Relaxed structures from a DFT study of F on C's site next to a vacancy of C in SiC (P63mc); 4H polytype

They can include metastable forms, forms that only their symmetry keeps from distorting, and reference structures, such as a clean host or a free molecule. Many lattices were held, and may come from another functional. Learned potentials proposed many of the starting structures, and made any amorphous part.

A supercell with the defect (46 C, 1 F and 48 Si atoms, charge +3), relaxed in r2SCAN:
95
Lattice="9.2337 5.3311 0 -9.2337 5.3311 0 0 5.3311 10.0772" pbc="T T T"
Si 1.53 2.661 0.018
Si 4.571 2.651 0.019
Si -6.149 5.317 0.013
Si 3.052 5.315 0.035
Si -1.524 7.982 0.02
Si 1.561 7.978 0.013
Si 4.609 8.015 0.043
Si -1.551 2.962 0.101
Si 6.021 5.235 0.105
Si 0.188 10.525 0.105
C -1.539 2.639 1.876
C 1.539 2.665 1.893
C -6.145 5.331 1.902
C -3.068 5.343 1.87
C 0.016 5.335 1.863
C 3.081 5.337 1.907
C 6.158 5.327 1.919
C -4.634 8.005 1.881
C -1.523 8.003 1.879
C 1.549 7.998 1.896
C 4.623 8.012 1.915
C 0.009 10.658 1.911
Si 0.022 1.781 2.532
Si 1.546 4.445 2.524
Si -4.591 4.464 2.543
Si -1.516 4.463 2.484
Si -6.155 7.108 2.532
Si -3.082 7.136 2.474
Si 0.011 7.108 2.518
Si 3.084 7.114 2.543
Si 6.142 7.113 2.539
Si -1.531 9.761 2.536
Si 4.6 4.433 2.552
Si 1.575 9.76 2.558
C -1.478 4.408 4.323
C -3.076 7.177 4.321
C 1.565 4.446 4.41
C -6.15 7.111 4.421
C 0.004 7.108 4.406
C 3.097 7.129 4.433
C 6.163 7.113 4.419
C -4.612 9.78 4.432
C -1.522 9.796 4.41
C 1.569 9.778 4.44
C 0.009 12.44 4.417
C 4.691 9.818 4.462
Si -2.926 5.419 4.916
Si 0.02 5.317 4.992
Si 3.085 5.345 5.041
Si -7.686 8.002 5.035
Si -4.612 7.996 5.016
Si -1.543 8.018 4.987
Si 1.543 7.996 5.042
Si 4.643 8.026 5.043
Si 7.699 8.001 5.012
Si -3.072 10.668 5.036
Si 0.016 10.666 5.038
Si 3.119 10.677 5.049
C -0.089 5.297 6.896
Si -1.882 6.026 6.943
C -1.613 7.943 6.894
C -4.605 7.972 6.924
C 1.515 7.983 6.934
C 4.617 8.034 6.939
C -0.017 10.639 6.927
C -6.189 10.667 6.932
C -3.094 10.664 6.927
C 3.119 10.652 6.946
C 1.529 13.318 6.928
C -1.559 13.354 6.92
Si 1.464 6.21 7.542
Si -0.046 8.831 7.532
Si -3.09 8.883 7.533
Si -1.554 11.54 7.549
Si -0.007 14.212 7.54
Si 6.153 8.814 7.644
Si -6.171 8.876 7.558
Si 3.053 8.878 7.57
Si -4.637 11.55 7.555
Si 1.538 11.544 7.555
Si 4.582 11.583 7.656
C 1.496 6.219 9.448
C -3.092 8.883 9.438
C -0.011 8.867 9.435
C 1.546 11.548 9.445
C -4.638 11.555 9.446
C -1.544 11.559 9.441
C -0.005 14.21 9.444
C -6.152 8.878 9.455
C 3.056 8.883 9.459
C 6.15 8.872 9.495
C 4.626 11.556 9.51
F 7.607 11.356 9.703
Si -3.092 10.698 10.072
Si 0.007 10.69 10.067

A supercell with the defect (46 C, 1 F and 48 Si atoms, charge +3), relaxed in HSE06:
95
Lattice="9.2337 5.3311 0 -9.2337 5.3311 0 0 5.3311 10.0772" pbc="T T T"
Si 1.53 2.661 0.018
Si 4.571 2.651 0.019
Si -6.15 5.317 0.012
Si 3.053 5.315 0.035
Si -1.524 7.982 0.019
Si 1.561 7.978 0.012
Si 4.608 8.016 0.043
Si -1.551 2.964 0.103
Si 6.023 5.235 0.105
Si 0.189 10.524 0.107
C -1.539 2.639 1.877
C 1.539 2.665 1.893
C -6.145 5.331 1.902
C -3.067 5.342 1.869
C 0.017 5.335 1.862
C 3.082 5.337 1.907
C 6.158 5.328 1.92
C -4.634 8.005 1.881
C -1.522 8.003 1.879
C 1.549 7.998 1.896
C 4.622 8.013 1.916
C 0.01 10.658 1.913
Si 0.022 1.782 2.533
Si 1.547 4.444 2.524
Si -4.591 4.465 2.544
Si -1.516 4.463 2.483
Si -6.155 7.107 2.532
Si -3.081 7.136 2.473
Si 0.011 7.108 2.518
Si 3.084 7.114 2.543
Si 6.142 7.113 2.54
Si -1.531 9.761 2.537
Si 4.6 4.433 2.552
Si 1.575 9.76 2.558
C -1.477 4.408 4.322
C -3.076 7.177 4.32
C 1.565 4.446 4.409
C -6.15 7.111 4.421
C 0.003 7.107 4.407
C 3.097 7.129 4.433
C 6.163 7.113 4.42
C -4.611 9.779 4.433
C -1.522 9.796 4.411
C 1.57 9.777 4.441
C 0.009 12.44 4.418
C 4.693 9.819 4.463
Si -2.925 5.42 4.911
Si 0.02 5.316 4.992
Si 3.086 5.345 5.04
Si -7.686 8.002 5.035
Si -4.611 7.996 5.016
Si -1.544 8.018 4.987
Si 1.543 7.995 5.042
Si 4.642 8.027 5.042
Si 7.699 8.001 5.012
Si -3.072 10.668 5.036
Si 0.016 10.667 5.038
Si 3.12 10.677 5.049
C -0.09 5.297 6.896
Si -1.877 6.029 6.936
C -1.613 7.941 6.894
C -4.603 7.968 6.924
C 1.514 7.983 6.935
C 4.616 8.035 6.939
C -0.017 10.64 6.928
C -6.189 10.666 6.932
C -3.095 10.664 6.927
C 3.119 10.652 6.946
C 1.529 13.318 6.928
C -1.561 13.358 6.921
Si 1.464 6.208 7.541
Si -0.047 8.832 7.531
Si -3.09 8.883 7.533
Si -1.555 11.542 7.548
Si -0.007 14.212 7.54
Si 6.151 8.812 7.646
Si -6.17 8.875 7.556
Si 3.052 8.878 7.57
Si 1.538 11.543 7.554
Si -4.638 11.55 7.554
Si 4.579 11.582 7.657
C 1.496 6.219 9.448
C -3.092 8.883 9.438
C -0.012 8.868 9.434
C 1.547 11.549 9.444
C -4.638 11.555 9.445
C -1.544 11.558 9.44
C -0.005 14.21 9.444
C -6.152 8.879 9.454
C 3.056 8.884 9.458
C 6.15 8.873 9.496
C 4.627 11.556 9.511
F 7.608 11.357 9.71
Si -3.093 10.698 10.071
Si 0.007 10.69 10.065

A supercell with the defect (46 C, 1 F and 48 Si atoms, charge +3), relaxed in PBEsol:
95
Lattice="9.2337 5.3311 0 -9.2337 5.3311 0 0 5.3311 10.0772" pbc="T T T"
Si 1.532 2.663 0.017
Si 4.573 2.653 0.016
Si -6.15 5.319 0.011
Si 3.051 5.316 0.033
Si -1.524 7.981 0.017
Si 1.558 7.98 0.011
Si 4.607 8.018 0.041
Si -1.552 2.935 0.094
Si 6.012 5.235 0.107
Si 0.186 10.531 0.103
C -1.54 2.636 1.881
C 1.539 2.666 1.893
C -6.146 5.331 1.901
C -3.068 5.34 1.869
C 0.016 5.334 1.862
C 3.081 5.337 1.907
C 6.16 5.329 1.921
C -4.634 8.005 1.88
C -1.523 8.001 1.879
C 1.547 7.997 1.896
C 4.621 8.012 1.916
C 0.008 10.658 1.914
Si 0.021 1.781 2.534
Si 1.545 4.444 2.524
Si -4.592 4.464 2.543
Si -1.518 4.459 2.48
Si -6.156 7.108 2.531
Si -3.082 7.133 2.473
Si 0.01 7.106 2.518
Si 3.083 7.114 2.542
Si 6.141 7.114 2.541
Si -1.53 9.759 2.538
Si 4.599 4.432 2.551
Si 1.573 9.76 2.556
C -1.48 4.407 4.325
C -3.078 7.173 4.324
C 1.564 4.446 4.41
C -6.151 7.111 4.419
C 0.002 7.106 4.407
C 3.096 7.128 4.432
C 6.162 7.112 4.42
C -4.612 9.779 4.431
C -1.523 9.794 4.413
C 1.568 9.777 4.439
C 0.008 12.439 4.419
C 4.688 9.817 4.461
Si -2.935 5.413 4.919
Si 0.016 5.318 4.996
Si 3.085 5.346 5.04
Si -7.687 8.002 5.034
Si -4.612 7.996 5.016
Si -1.544 8.014 4.991
Si 1.542 7.995 5.041
Si 4.64 8.025 5.041
Si 7.699 8 5.014
Si -3.073 10.668 5.036
Si 0.016 10.665 5.038
Si 3.117 10.676 5.047
C -0.092 5.299 6.901
C -1.613 7.937 6.899
C -4.604 7.969 6.921
C 1.514 7.983 6.933
C 4.617 8.037 6.936
C -0.018 10.638 6.927
C -6.189 10.667 6.931
C -3.095 10.665 6.926
C 3.121 10.651 6.943
C 1.53 13.317 6.926
C -1.561 13.357 6.92
Si -1.883 6.024 6.956
Si 1.464 6.208 7.541
Si -0.047 8.831 7.532
Si -3.091 8.885 7.533
Si -1.556 11.543 7.548
Si -0.006 14.21 7.54
Si 6.153 8.833 7.635
Si -6.169 8.874 7.556
Si 3.051 8.878 7.568
Si 1.54 11.542 7.553
Si -4.636 11.553 7.553
Si 4.592 11.576 7.648
C 1.502 6.222 9.446
C -3.094 8.881 9.436
C -0.009 8.866 9.433
C 1.545 11.549 9.442
C -4.636 11.556 9.444
C -1.544 11.557 9.439
C -0.007 14.21 9.441
C -6.153 8.88 9.452
C 3.058 8.885 9.456
C 6.153 8.875 9.491
C 4.623 11.559 9.507
F -1.603 6.07 9.69
Si -3.09 10.693 10.07
Si 0.005 10.684 10.064

A supercell with the defect (46 C, 1 F and 48 Si atoms, charge +3), relaxed in RPBE:
95
Lattice="9.2337 5.3311 0 -9.2337 5.3311 0 0 5.3311 10.0772" pbc="T T T"
Si 1.532 2.663 0.018
Si 4.574 2.654 0.015
Si -6.147 5.319 0.011
Si 3.05 5.316 0.033
Si -1.525 7.982 0.017
Si 1.559 7.979 0.012
Si 4.607 8.018 0.041
Si -1.553 2.929 0.093
Si 6.007 5.237 0.108
Si 0.202 10.525 0.107
C -1.54 2.636 1.881
C 1.539 2.666 1.894
C -6.145 5.331 1.901
C -3.068 5.34 1.869
C 0.016 5.333 1.862
C 3.081 5.337 1.907
C 6.161 5.33 1.922
C -4.634 8.005 1.88
C -1.523 8.001 1.879
C 1.547 7.997 1.896
C 4.621 8.012 1.916
C 0.008 10.658 1.915
Si 0.021 1.782 2.535
Si 1.544 4.445 2.525
Si -4.592 4.464 2.543
Si -1.518 4.458 2.48
Si -6.156 7.108 2.531
Si -3.082 7.132 2.472
Si 0.009 7.105 2.518
Si 3.083 7.114 2.543
Si 6.141 7.115 2.542
Si -1.531 9.758 2.538
Si 4.599 4.433 2.551
Si 1.574 9.759 2.557
C -1.481 4.406 4.324
C -3.079 7.173 4.323
C 1.562 4.446 4.411
C -6.151 7.111 4.419
C 0.002 7.106 4.408
C 3.096 7.128 4.432
C 6.162 7.112 4.421
C -4.612 9.779 4.432
C -1.524 9.792 4.413
C 1.568 9.777 4.44
C 0.008 12.438 4.42
C 4.688 9.816 4.461
Si -2.935 5.412 4.92
Si 0.014 5.318 4.997
Si 3.084 5.345 5.04
Si -7.687 8.002 5.035
Si -4.613 7.995 5.016
Si -1.545 8.012 4.992
Si 1.541 7.994 5.041
Si 4.64 8.025 5.041
Si 7.698 8 5.014
Si -3.073 10.667 5.037
Si 0.015 10.664 5.039
Si 3.117 10.676 5.047
C -0.096 5.3 6.904
C -1.615 7.933 6.902
C -4.603 7.967 6.921
C 1.514 7.982 6.933
C 4.618 8.04 6.936
C -0.018 10.638 6.928
C -6.189 10.667 6.932
C -3.095 10.664 6.926
C 3.122 10.651 6.943
C 1.529 13.316 6.927
C -1.562 13.359 6.92
Si -1.896 6.017 6.951
Si 1.463 6.208 7.541
Si -0.048 8.828 7.533
Si -3.091 8.883 7.534
Si -1.556 11.544 7.549
Si -0.007 14.211 7.539
Si 6.152 8.844 7.633
Si -6.169 8.873 7.556
Si 3.051 8.878 7.568
Si 1.541 11.541 7.553
Si -4.635 11.554 7.553
Si 4.6 11.571 7.647
C 1.505 6.223 9.445
C -3.094 8.88 9.436
C -0.011 8.863 9.433
C 1.544 11.548 9.442
C -4.634 11.557 9.443
C -1.544 11.558 9.439
C -0.007 14.211 9.44
C -6.153 8.88 9.452
C 3.057 8.885 9.456
C 6.154 8.88 9.49
C 4.621 11.559 9.506
F -1.617 6.101 9.675
Si -3.089 10.692 10.07
Si 0.003 10.682 10.064
